Relaxed crystal structures

SrCaZnBi2 (Cmc21), relaxed in r2SCAN+rVV10:
{"group": "Cmc2_1", "cell": {"a": 4.692, "b": 17.904, "c": 7.335}, "sites": [["Sr", "4a", 0, 0.2023, 0], ["Ca", "4a", 0, 0.0144, 0.2849], ["Zn", "4a", 0, 0.4105, 0.1248], ["Bi", "4a", 0, 0.1638, 0.5216], ["Bi", "4a", 0, 0.4342, 0.5099]]}

KSr5Ca5GdZn6Bi12 (Cm), relaxed in r2SCAN+rVV10:
{"group": "Cm", "cell": {"a": 17.988, "b": 14.065, "c": 7.339, "beta": 89.82}, "sites": [["K", "2a", 0.2055, 0, -0.0102], ["Sr", "4b", 0.2032, 0.3322, 0.0024], ["Sr", "2a", 0.7962, 0, 0.504], ["Sr", "4b", 0.7969, 0.3346, 0.5002], ["Gd", "2a", 0.0135, 0, 0.2796], ["Ca", "4b", 0.0139, 0.3331, 0.2832], ["Ca", "2a", 0.9862, 0, 0.7838], ["Ca", "4b", 0.9854, 0.3333, 0.7858], ["Zn", "2a", 0.4116, 0, 0.1237], ["Zn", "4b", 0.4124, 0.3314, 0.1153], ["Zn", "2a", 0.5892, 0, 0.6258], ["Zn", "4b", 0.589, 0.3344, 0.6244], ["Bi", "2a", 0.1589, 0, 0.506], ["Bi", "4b", 0.1629, 0.3327, 0.5229], ["Bi", "2a", 0.8376, 0, 0.0259], ["Bi", "4b", 0.8379, 0.3322, 0.0261], ["Bi", "2a", 0.4343, 0, 0.51], ["Bi", "4b", 0.4342, 0.3347, 0.5064], ["Bi", "2a", 0.5671, 0, 0.0097], ["Bi", "4b", 0.5658, 0.3344, 0.009]]}
